Relaxed surfaces of Li3TaO4 (C2/c)

Miller indices refer to the conventional cell with roughly a = 8.5 Å, b = 8.5 Å, c = 9.3 Å, beta = 116.9°. A slab's termination, or an adsorbate's site, needn't be the most stable one. Unless it was free, the lattice is the bulk crystal's, which may come from another functional.

A (010) slab (36 Li, 48 O and 12 Ta atoms), relaxed in r2SCAN:
96
Lattice="8.4947 0 0 -4.2237 8.2551 0 0 0 25.9564" pbc="T T F"
O 2.134 4.992 7.499
O 0.025 7.391 7.499
Li -0.271 1.045 7.606
O 2.323 1.14 7.56
O 6.221 1.167 7.631
O 0.162 2.96 7.631
O 4.06 2.988 7.56
Li 6.654 3.082 7.606
Li 4.273 5.026 7.585
Li 0.071 5.372 7.616
Li 2.089 7.01 7.616
Li -2.114 7.357 7.585
O -2.06 5.098 7.769
O 4.22 7.284 7.769
Ta 4.359 0.98 7.876
Ta 2.024 3.147 7.876
Ta -1.951 5.175 9.625
Ta 4.11 7.208 9.625
O 4.275 0.989 9.726
O 2.108 3.139 9.726
Li 6.383 1.13 9.811
Li 0 2.998 9.811
O -0.076 5.231 9.801
O 4.404 5.251 9.793
O -2.245 7.132 9.793
O 2.235 7.152 9.801
O 0.004 0.923 9.911
Li 2.154 0.924 9.881
Li 4.229 3.204 9.881
O 6.379 3.205 9.911
Li 1.936 5.166 10.006
Li 0.223 7.216 10.006
Li 4.074 1.042 11.772
Li 2.309 3.086 11.772
O -2.094 5.062 11.796
O 4.253 7.32 11.796
O 2.019 1.087 11.913
O 6.509 1.136 11.903
O -0.126 2.992 11.903
O 4.364 3.041 11.913
Li 0.059 5.072 11.865
Li 4.268 5.254 11.901
Li -2.109 7.129 11.901
Li 2.1 7.311 11.865
O 2.15 5.098 12.025
O 0.009 7.285 12.025
Ta 0.139 1.018 12.054
Ta 6.244 3.109 12.054
O 0.015 0.97 13.932
O 6.368 3.157 13.932
Ta 2.274 5.146 13.902
Ta -0.115 7.237 13.902
O 4.154 5.214 14.044
O -1.995 7.168 14.044
Li 6.419 0.944 14.092
Li 2.132 1.126 14.055
Li 4.251 3.001 14.055
Li -0.036 3.183 14.092
O 0.15 5.263 14.053
O 2.009 7.119 14.053
O 4.266 0.935 14.161
O 2.117 3.193 14.161
Li -2.285 5.169 14.185
Li 4.445 7.214 14.185
Li -0.2 1.039 15.95
Li 6.583 3.089 15.95
O 2.14 5.05 16.046
O 0.019 7.332 16.046
Li 4.289 5.051 16.076
Li 0.024 5.258 16.145
Li 2.136 7.125 16.145
Li -2.13 7.331 16.076
O 2.269 1.123 16.164
O 6.283 1.103 16.156
O 0.1 3.024 16.156
O 4.114 3.004 16.164
O -2.084 5.116 16.231
O 4.244 7.267 16.231
Ta 4.408 1.047 16.331
Ta 1.975 3.08 16.331
Ta -2.001 5.108 18.08
Ta 4.16 7.275 18.08
O 4.299 0.971 18.187
O 2.084 3.157 18.187
Li 6.43 1.245 18.34
Li -0.047 2.883 18.34
O -0.139 5.295 18.326
O 2.298 7.088 18.326
Li 2.137 0.898 18.371
Li 4.245 3.229 18.371
Li 1.865 5.173 18.35
O 4.459 5.267 18.396
O -2.3 7.116 18.396
Li 0.295 7.21 18.35
O -0.001 0.865 18.457
O 6.384 3.263 18.457

A (10-1) slab (36 Li, 48 O and 12 Ta atoms), relaxed in r2SCAN:
96
Lattice="8.5069 0 0 0 9.2945 0 0 0 25.4605" pbc="T T F"
O 3.226 2.331 7.424
O 1.027 6.978 7.424
Li 1.026 2.517 7.599
Li 5.249 2.466 7.604
Li 7.511 7.113 7.604
Li 3.228 7.164 7.599
O 7.403 2.61 7.667
O 5.357 7.258 7.667
O 5.159 0.834 8.602
O 1.175 0.887 8.638
Li 7.724 0.916 8.624
O 3.079 5.534 8.638
O 7.601 5.481 8.602
Li 5.036 5.563 8.624
Ta 3.054 1.05 8.731
Ta 1.199 5.697 8.731
Ta 7.304 3.647 9.189
O 0.934 3.758 9.193
Ta 5.456 8.294 9.189
O 3.319 8.405 9.193
O 5.414 3.778 9.309
O 7.346 8.426 9.309
Li 3.369 3.835 9.567
Li 0.885 8.482 9.567
O 3.188 1.943 10.346
O 1.066 6.591 10.346
Li 1.04 1.996 10.389
O 7.464 2.039 10.417
Li 3.214 6.643 10.389
O 5.297 6.686 10.417
Li 5.295 1.808 10.475
Li 7.465 6.455 10.475
Li 7.501 0.087 11.23
O 7.478 4.54 11.222
Li 5.259 4.734 11.23
O 5.282 9.187 11.222
O 1.082 0.058 11.463
Li 1.045 4.633 11.451
O 3.171 4.705 11.463
Li 3.209 9.28 11.451
Li 3.378 2.806 12.131
Li 0.876 7.453 12.131
O 0.932 2.792 12.328
O 5.425 2.827 12.264
Ta 7.312 2.94 12.349
O 3.322 7.439 12.328
O 7.335 7.474 12.264
Ta 5.448 7.587 12.349
Ta 1.195 0.964 13.111
O 7.575 1.111 13.133
Ta 3.059 5.611 13.111
O 5.185 5.759 13.133
O 3.082 1.077 13.196
O 1.172 5.724 13.196
Li 5.129 1.098 13.329
Li 7.631 5.745 13.329
O 7.425 3.846 13.998
Li 5.298 3.918 14.01
O 5.336 8.493 13.998
Li 7.462 8.565 14.01
Li 1.005 3.817 14.231
O 3.225 4.011 14.239
Li 3.248 8.464 14.231
O 1.028 8.658 14.239
O 1.043 1.864 15.043
Li 3.212 2.095 14.985
O 3.21 6.512 15.043
Li 1.042 6.743 14.985
Li 7.467 1.908 15.072
O 5.319 1.96 15.115
Li 5.293 6.555 15.072
O 7.441 6.607 15.115
Li 5.138 0.068 15.894
Li 7.622 4.716 15.894
O 3.093 0.125 16.152
O 1.161 4.772 16.152
O 7.573 0.146 16.267
Ta 1.203 0.257 16.272
O 5.188 4.793 16.267
Ta 3.051 4.904 16.272
Ta 5.453 2.853 16.729
Ta 7.308 7.501 16.729
Li 0.783 2.987 16.836
O 7.332 3.016 16.823
Li 3.471 7.635 16.836
O 5.428 7.664 16.823
O 3.348 3.07 16.858
O 0.906 7.717 16.858
O 1.103 1.293 17.794
O 3.15 5.94 17.794
Li 3.258 1.438 17.856
Li 7.481 1.387 17.862
Li 5.279 6.034 17.862
Li 0.996 6.085 17.856
O 5.281 1.573 18.037
O 7.48 6.22 18.037

A (001) slab (24 Li, 32 O and 8 Ta atoms), relaxed in r2SCAN:
64
Lattice="6.011 0 0 -0.0086 6.011 0 0 0 29.5577" pbc="T T F"
O 5.578 0.504 7.136
O 1.923 3.806 7.097
Li 0.556 2.281 7.249
Li 3.951 5.469 7.414
Li 3.243 2.396 7.459
O 2.314 0.624 7.592
Ta 0.952 5.341 7.63
O 5.256 3.859 7.669
O 3.743 2.328 9.529
O 0.716 5.157 9.519
Li 5.276 0.734 9.596
Li 2.279 0.999 9.598
Ta 5.167 3.538 9.556
O 0.595 2.304 9.666
O 3.854 5.184 9.719
Li 2.154 3.626 9.826
O 2.34 0.679 11.625
O 5.149 3.864 11.566
Li 0.742 5.321 11.613
O 5.188 0.684 11.742
Li 0.731 1.994 11.67
Ta 3.762 5.454 11.685
Li 3.747 2.265 11.798
O 2.338 3.842 11.786
Li 5.237 3.758 13.64
O 3.659 5.152 13.649
Li 5.537 0.746 13.748
O 0.818 2.327 13.685
Li 2.18 0.753 13.829
O 3.65 2.34 13.847
Ta 2.042 3.754 13.753
O 0.806 5.174 13.806
O 2.352 3.671 15.711
Li 3.823 5.258 15.729
O 5.197 0.837 15.752
Ta 3.96 2.257 15.805
Li 0.465 5.265 15.81
O 2.343 0.859 15.909
Li 0.766 2.253 15.917
O 5.184 3.684 15.872
O 3.665 2.169 17.772
Li 2.255 3.746 17.76
O 0.814 5.327 17.816
Ta 2.24 0.557 17.873
Li 5.26 0.69 17.945
Li 5.272 4.017 17.888
O 3.662 5.332 17.933
O 0.853 2.147 17.992
Li 3.848 2.385 19.732
O 2.148 0.827 19.839
O 5.407 3.707 19.892
O 5.286 0.854 20.039
Ta 0.836 2.473 20.001
O 2.259 3.683 20.029
Li 3.724 5.012 19.96
Li 0.727 5.277 19.962
Ta 5.05 0.669 21.927
O 0.747 2.152 21.888
O 3.689 5.387 21.965
Li 2.051 0.542 22.144
Li 2.759 3.614 22.099
Li 5.447 3.73 22.308
O 0.425 5.507 22.422
O 4.079 2.205 22.461

A (010) slab (60 Li, 80 O and 20 Ta atoms), relaxed in r2SCAN with the first 64 atoms held:
160
Lattice="8.4947 0 0 -4.2237 8.2551 0 0 0 34.4633" pbc="T T F"
O 0.017 0.963 13.927
O 6.366 3.164 13.927
Ta 2.282 5.158 13.903
Ta -0.123 7.225 13.903
O 4.154 5.228 14.046
O -1.995 7.155 14.046
Li 6.428 0.933 14.093
Li 2.134 1.132 14.052
Li 4.249 2.996 14.052
Li -0.045 3.195 14.093
O 0.158 5.266 14.051
O 2.001 7.117 14.051
O 4.261 0.926 14.182
O 2.122 3.201 14.182
Li -2.307 5.159 14.253
Li 4.467 7.223 14.253
Li -0.196 1.032 15.957
Li 6.579 3.096 15.957
O 2.149 5.054 16.028
O 0.01 7.329 16.028
Li 4.316 5.06 16.116
Li -2.157 7.322 16.116
O 2.27 1.138 16.159
O 6.266 1.1 16.164
O 0.117 3.028 16.164
O 4.113 2.989 16.159
Li 0.022 5.259 16.158
Li 2.137 7.124 16.158
Ta 4.394 1.03 16.306
Ta 1.989 3.097 16.306
O -2.095 5.091 16.283
O 4.254 7.292 16.283
O 4.264 0.963 18.18
O 2.118 3.164 18.18
Ta -1.965 5.158 18.157
Ta 4.124 7.225 18.157
Li 2.18 0.933 18.347
Li 6.381 1.132 18.305
Li 0.002 2.996 18.305
Li 4.203 3.195 18.347
O -0.094 5.228 18.299
O 4.405 5.266 18.304
O -2.246 7.117 18.304
O 2.253 7.155 18.299
O 0.013 0.926 18.435
O 6.369 3.201 18.435
Li 1.94 5.159 18.506
Li 0.219 7.223 18.506
Li 4.052 1.032 20.21
Li 2.331 3.096 20.21
O -2.098 5.054 20.282
O 4.258 7.329 20.282
O 2.018 1.1 20.418
O 6.517 1.138 20.412
O -0.134 2.989 20.412
O 4.365 3.028 20.418
Li 0.068 5.06 20.37
Li 4.269 5.259 20.412
Li -2.11 7.124 20.412
Li 2.091 7.322 20.37
O 2.153 5.091 20.536
O 0.007 7.292 20.536
Ta 0.147 1.03 20.56
Ta 6.236 3.097 20.56
O 2.134 4.992 7.492
O 0.025 7.391 7.492
Li -0.272 1.045 7.599
O 2.323 1.14 7.554
O 6.22 1.167 7.625
O 0.163 2.96 7.625
O 4.06 2.988 7.554
Li 6.655 3.083 7.599
Li 4.276 5.023 7.579
Li 0.072 5.373 7.609
Li 2.087 7.01 7.609
Li -2.117 7.36 7.579
O -2.061 5.095 7.762
O 4.22 7.287 7.762
Ta 4.358 0.98 7.871
Ta 2.024 3.148 7.871
Ta -1.95 5.175 9.619
Ta 4.11 7.207 9.619
O 4.274 0.988 9.72
O 2.109 3.139 9.72
Li 6.384 1.131 9.807
Li -0.001 2.996 9.807
O -0.075 5.23 9.795
O 4.403 5.251 9.784
O -2.244 7.132 9.784
O 2.234 7.153 9.795
O 0.005 0.924 9.906
Li 2.151 0.922 9.874
Li 4.232 3.206 9.874
O 6.378 3.204 9.906
Li 1.937 5.167 10.003
Li 0.222 7.216 10.003
Li 4.073 1.039 11.756
Li 2.31 3.088 11.756
O -2.094 5.063 11.782
O 4.253 7.32 11.782
O 2.019 1.089 11.913
O 6.509 1.137 11.902
O -0.126 2.991 11.902
O 4.364 3.039 11.913
Li 0.063 5.07 11.859
Li 4.272 5.261 11.901
Li -2.113 7.122 11.901
Li 2.096 7.313 11.859
Ta 0.138 1.014 12.049
Ta 6.245 3.114 12.049
O 2.152 5.093 12.024
O 0.007 7.289 12.024
O 0.016 0.966 22.44
O 6.367 3.162 22.44
Ta 2.273 5.142 22.414
Ta -0.114 7.241 22.414
Li 6.422 0.943 22.604
Li 2.137 1.133 22.562
Li 4.246 2.994 22.562
Li -0.039 3.185 22.604
O 4.155 5.216 22.55
O 0.15 5.264 22.561
O 2.009 7.118 22.561
O -1.996 7.166 22.55
O 4.266 0.935 22.681
O 2.117 3.192 22.681
Li -2.286 5.167 22.707
Li 4.445 7.216 22.707
Li -0.198 1.039 24.46
Li 6.581 3.088 24.46
Li 4.287 5.05 24.59
O 2.14 5.051 24.557
Li -2.127 7.333 24.59
O 0.019 7.332 24.557
O 2.268 1.123 24.679
O 6.284 1.102 24.669
O 0.099 3.025 24.669
O 4.115 3.004 24.679
O -2.086 5.116 24.743
Li 0.025 5.259 24.657
Li 2.134 7.124 24.657
O 4.245 7.267 24.743
Ta 4.409 1.048 24.845
Ta 1.974 3.08 24.845
Ta -2.001 5.107 26.593
Ta 4.16 7.275 26.593
O 4.298 0.968 26.701
O 2.085 3.16 26.701
O -0.139 5.295 26.838
O 2.298 7.088 26.838
Li 2.14 0.895 26.884
Li 6.431 1.245 26.854
Li -0.049 2.882 26.854
Li 4.243 3.232 26.884
Li 1.864 5.172 26.864
O 4.459 5.267 26.909
O -2.3 7.115 26.909
Li 0.296 7.211 26.864
O -0.002 0.864 26.971
O 6.385 3.263 26.971
